Relaxed surfaces of Pt3CuAl (Cmmm)

Miller indices refer to the conventional cell with roughly a = 19.6 Å, b = 3.9 Å, c = 3.7 Å. A slab's termination, or an adsorbate's site, needn't be the most stable one. Unless it was free, the lattice is the bulk crystal's, which may come from another functional.

A (100) slab with CO added as an adsorbate (4 Al, 1 C, 4 Cu, 1 O and 12 Pt atoms), relaxed in RPBE with the first 14 atoms held:
22
Lattice="5.4957 0 0 0.3681 5.4833 0 0 0 24.0467" pbc="T T F"
Pt 2.757 0.009 6.153
Pt 0.01 0.005 6.258
Pt 4.073 1.663 7.799
Pt 1.808 3.82 7.783
Al 1.398 1.324 7.911
Al 4.479 4.162 7.897
Cu 0 0 9.828
Pt 2.748 0 9.797
Pt 0.184 2.742 9.797
Cu 2.932 2.742 9.828
Cu 1.466 1.371 11.718
Pt 4.214 1.371 11.749
Pt 1.65 4.112 11.749
Cu 4.398 4.112 11.718
Al 2.994 2.785 13.649
Pt 2.641 0.251 13.731
Pt 0.269 2.537 13.718
Al 5.817 5.469 13.654
Pt 4.44 4.095 15.435
Pt 1.666 4.081 15.486
C 3.096 4.69 16.822
O 3.077 5.108 17.923

A (100) slab with CO added as an adsorbate (4 Al, 1 C, 4 Cu, 1 O and 12 Pt atoms), relaxed in RPBE with the first 14 atoms held:
22
Lattice="5.4957 0 0 0.3681 5.4833 0 0 0 24.0467" pbc="T T F"
Pt 2.757 0.009 6.153
Pt 0.01 0.005 6.258
Pt 4.073 1.663 7.799
Pt 1.808 3.82 7.783
Al 1.398 1.324 7.911
Al 4.479 4.162 7.897
Cu 0 0 9.828
Pt 2.748 0 9.797
Pt 0.184 2.742 9.797
Cu 2.932 2.742 9.828
Cu 1.466 1.371 11.718
Pt 4.214 1.371 11.749
Pt 1.65 4.112 11.749
Cu 4.398 4.112 11.718
Al 3.02 2.763 13.641
Al 5.738 5.465 13.624
Pt 0.365 2.488 13.748
Pt 2.462 0.217 13.785
Pt 4.421 4.151 15.275
Pt 1.716 4.113 15.613
C 1.28 3.135 17.158
O 1.057 2.544 18.129

A (100) slab (4 Al, 4 Cu and 12 Pt atoms), relaxed in RPBE with the first 14 atoms held:
20
Lattice="5.4957 0 0 0.3681 5.4833 0 0 0 24.0467" pbc="T T F"
Pt 2.757 0.009 6.153
Pt 0.01 0.005 6.258
Pt 4.073 1.663 7.799
Pt 1.808 3.82 7.783
Al 1.398 1.324 7.911
Al 4.479 4.162 7.897
Cu 0 0 9.828
Pt 2.748 0 9.797
Pt 0.184 2.742 9.797
Cu 2.932 2.742 9.828
Cu 1.466 1.371 11.718
Pt 4.214 1.371 11.749
Pt 1.65 4.112 11.749
Cu 4.398 4.112 11.718
Al 2.999 2.788 13.645
Pt 0.317 2.456 13.745
Al 5.781 5.438 13.657
Pt 2.593 0.291 13.764
Pt 4.387 4.109 15.294
Pt 1.64 4.104 15.386
